Relaxed structures: Zr2Ta3Ir

Films of Zr2Ta3Ir with (10-10) faces were cut to different thicknesses. Each has the bulk's composition, and bare surfaces. Indices refer to the conventional cell of the ordered crystal (P63/mmc). The in-plane lattice was held at the bulk's, and all atoms relaxed.

Zr2Ta3Ir (P63/mmc), relaxed in r2SCAN+SOC:
{"group": "P6_3/mmc", "cell": {"a": 5.563, "c": 8.65}, "sites": [["Ir", "2a", 0, 0, 0], ["Ta", "6h", 0.1685, 0.337, 0.75], ["Zr", "4f", "1/3", "2/3", 0.0588]]}

The (10-10) surface of Zr2Ta3Ir (P63/mmc), 4.8 Å film, relaxed in r2SCAN:
12
Lattice="5.5662 0 0 0 8.6443 0 0 0 16.2185" pbc="T T F"
Zr 0 0.632 6.716
Ta 2.783 2.161 6.742
Zr 0 3.69 6.716
Ta 1.299 6.483 7.207
Ta 4.267 6.483 7.207
Ir 2.783 0 8.109
Ir 2.783 4.322 8.109
Ta 1.299 2.161 9.012
Ta 4.267 2.161 9.012
Zr 0 4.955 9.502
Ta 2.783 6.483 9.476
Zr 0 8.012 9.502

The (10-10) surface of Zr2Ta3Ir (P63/mmc), 4.8 Å film, relaxed in PBEsol:
12
Lattice="5.5117 0 0 0 8.6202 0 0 0 16.2185" pbc="T T F"
Zr 0 0.628 6.749
Ta 2.756 2.155 6.74
Zr 0 3.682 6.749
Ta 1.291 6.465 7.188
Ta 4.22 6.465 7.188
Ir 2.756 0 8.109
Ir 2.756 4.31 8.109
Ta 1.291 2.155 9.031
Ta 4.22 2.155 9.031
Zr 0 4.938 9.469
Ta 2.756 6.465 9.479
Zr 0 7.992 9.469

The (10-10) surface of Zr2Ta3Ir (P63/mmc), 4.8 Å film, relaxed in r2SCAN+SOC:
12
Lattice="5.5625 0 0 0 8.6502 0 0 0 16.2185" pbc="T T F"
Zr 0 0.634 6.718
Ta 2.781 2.163 6.726
Zr 0 3.691 6.718
Ta 1.305 6.488 7.215
Ta 4.258 6.488 7.215
Ir 2.781 0 8.109
Ir 2.781 4.325 8.109
Ta 1.305 2.163 9.004
Ta 4.258 2.163 9.004
Zr 0 4.959 9.5
Ta 2.781 6.488 9.493
Zr 0 8.016 9.5

The (10-10) surface of Zr2Ta3Ir (P63/mmc), 9.5 Å film, relaxed in r2SCAN:
24
Lattice="5.5662 0 0 0 8.6443 0 0 0 20.9917" pbc="T T F"
Ta 2.783 2.161 6.554
Zr 0 0.606 6.73
Zr 0 3.716 6.73
Ta 1.313 6.483 7.298
Ta 4.253 6.483 7.298
Ir 2.783 4.333 7.983
Ir 2.783 8.633 7.983
Ta 1.355 2.161 8.95
Ta 4.211 2.161 8.95
Zr 0 4.859 9.71
Ta 2.783 6.483 9.66
Zr 0 8.107 9.71
Zr 2.783 0.537 11.282
Ta 0 2.161 11.331
Zr 2.783 3.785 11.282
Ta 1.428 6.483 12.042
Ta 4.138 6.483 12.042
Ir 0 0.011 13.009
Ir 0 4.311 13.009
Ta 1.47 2.161 13.693
Ta 4.097 2.161 13.693
Zr 2.783 4.928 14.262
Zr 2.783 8.039 14.262
Ta 0 6.483 14.438

The (10-10) surface of Zr2Ta3Ir (P63/mmc), 9.5 Å film, relaxed in PBEsol:
24
Lattice="5.5117 0 0 0 8.6202 0 0 0 20.9917" pbc="T T F"
Ta 2.756 2.155 6.57
Zr 0 0.604 6.782
Zr 0 3.706 6.782
Ta 1.301 6.465 7.312
Ta 4.211 6.465 7.312
Ir 2.756 0.003 8.007
Ir 2.756 4.307 8.007
Ta 1.345 2.155 8.98
Ta 4.166 2.155 8.98
Zr 0 4.842 9.718
Ta 2.756 6.465 9.656
Zr 0 8.088 9.718
Zr 2.756 0.532 11.274
Ta 0 2.155 11.336
Zr 2.756 3.778 11.274
Ta 1.41 6.465 12.012
Ta 4.101 6.465 12.012
Ir 0 4.313 12.984
Ir 0 8.617 12.984
Ta 1.455 2.155 13.679
Ta 4.057 2.155 13.679
Zr 2.756 4.914 14.21
Zr 2.756 8.016 14.21
Ta 0 6.465 14.421

The (10-10) surface of Zr2Ta3Ir (P63/mmc), 9.5 Å film, relaxed in r2SCAN+SOC:
24
Lattice="5.5625 0 0 0 8.6502 0 0 0 20.9917" pbc="T T F"
Ta 2.781 2.163 6.551
Zr 0 0.605 6.731
Zr 0 3.72 6.731
Ta 1.316 6.488 7.295
Ta 4.247 6.488 7.295
Ir 2.781 4.336 7.987
Ir 2.781 8.639 7.987
Ta 1.356 2.163 8.949
Ta 4.206 2.163 8.949
Zr 0 4.863 9.709
Ta 2.781 6.488 9.66
Zr 0 8.113 9.709
Zr 2.781 0.538 11.283
Ta 0 2.163 11.332
Zr 2.781 3.788 11.283
Ta 1.425 6.488 12.042
Ta 4.138 6.488 12.042
Ir 0 0.011 13.004
Ir 0 4.314 13.004
Ta 1.465 2.163 13.696
Ta 4.097 2.163 13.696
Zr 2.781 4.93 14.26
Zr 2.781 8.045 14.26
Ta 0 6.488 14.441

The (10-10) surface of Zr2Ta3Ir (P63/mmc), 14.3 Å film, relaxed in r2SCAN:
36
Lattice="5.5662 0 0 0 8.6443 0 0 0 25.765" pbc="T T F"
Ta 2.783 2.161 6.526
Zr 0 0.606 6.694
Zr 0 3.716 6.694
Ta 1.317 6.483 7.275
Ta 4.249 6.483 7.275
Ir 2.783 4.338 7.968
Ir 2.783 8.629 7.968
Ta 1.36 2.161 8.918
Ta 4.206 2.161 8.918
Zr 0 4.865 9.67
Ta 2.783 6.483 9.657
Zr 0 8.102 9.67
Zr 2.783 0.495 11.271
Ta 0 2.161 11.268
Zr 2.783 3.827 11.271
Ta 1.407 6.483 12.06
Ta 4.159 6.483 12.06
Ir 0 0 12.882
Ir 0 4.322 12.882
Ta 1.407 2.161 13.705
Ta 4.159 2.161 13.705
Zr 2.783 4.817 14.493
Ta 0 6.483 14.497
Zr 2.783 8.149 14.493
Zr 0 0.543 16.095
Ta 2.783 2.161 16.108
Zr 0 3.78 16.095
Ta 1.36 6.483 16.846
Ta 4.206 6.483 16.846
Ir 2.783 0.016 17.797
Ir 2.783 4.307 17.797
Ta 1.317 2.161 18.49
Ta 4.249 2.161 18.49
Zr 0 4.928 19.07
Zr 0 8.038 19.07
Ta 2.783 6.483 19.239

The (10-10) surface of Zr2Ta3Ir (P63/mmc), 14.3 Å film, relaxed in PBEsol:
36
Lattice="5.5117 0 0 0 8.6202 0 0 0 25.765" pbc="T T F"
Ta 2.756 2.155 6.568
Zr 0 0.6 6.775
Zr 0 3.71 6.775
Ta 1.305 6.465 7.316
Ta 4.206 6.465 7.316
Ir 2.756 4.316 8.014
Ir 2.756 8.614 8.014
Ta 1.352 2.155 8.969
Ta 4.159 2.155 8.969
Zr 0 4.846 9.706
Ta 2.756 6.465 9.682
Zr 0 8.084 9.706
Zr 2.756 0.489 11.291
Ta 0 2.155 11.289
Zr 2.756 3.822 11.291
Ta 1.396 6.465 12.062
Ta 4.116 6.465 12.062
Ir 0 0 12.882
Ir 0 4.31 12.882
Ta 1.396 2.155 13.703
Ta 4.116 2.155 13.703
Zr 2.756 4.799 14.474
Ta 0 6.465 14.476
Zr 2.756 8.132 14.474
Zr 0 0.536 16.059
Ta 2.756 2.155 16.083
Zr 0 3.774 16.059
Ta 1.352 6.465 16.796
Ta 4.159 6.465 16.796
Ir 2.756 0.006 17.751
Ir 2.756 4.304 17.751
Ta 1.305 2.155 18.449
Ta 4.206 2.155 18.449
Zr 0 4.91 18.99
Zr 0 8.02 18.99
Ta 2.756 6.465 19.197

The (10-10) surface of Zr2Ta3Ir (P63/mmc), 14.3 Å film, relaxed in r2SCAN+SOC:
36
Lattice="5.5625 0 0 0 8.6502 0 0 0 25.765" pbc="T T F"
Ta 2.781 2.163 6.527
Zr 0 0.604 6.698
Zr 0 3.721 6.698
Ta 1.32 6.488 7.274
Ta 4.243 6.488 7.274
Ir 2.781 4.341 7.975
Ir 2.781 8.634 7.975
Ta 1.361 2.163 8.92
Ta 4.201 2.163 8.92
Zr 0 4.867 9.672
Ta 2.781 6.488 9.658
Zr 0 8.108 9.672
Zr 2.781 0.497 11.273
Ta 0 2.163 11.269
Zr 2.781 3.828 11.273
Ta 1.406 6.488 12.061
Ta 4.157 6.488 12.061
Ir 0 0 12.882
Ir 0 4.325 12.882
Ta 1.406 2.163 13.704
Ta 4.157 2.163 13.704
Zr 2.781 4.823 14.492
Ta 0 6.488 14.496
Zr 2.781 8.153 14.492
Zr 0 0.542 16.093
Ta 2.781 2.163 16.107
Zr 0 3.783 16.093
Ta 1.361 6.488 16.845
Ta 4.201 6.488 16.845
Ir 2.781 0.016 17.79
Ir 2.781 4.309 17.79
Ta 1.32 2.163 18.491
Ta 4.243 2.163 18.491
Zr 0 4.93 19.067
Zr 0 8.046 19.067
Ta 2.781 6.488 19.238
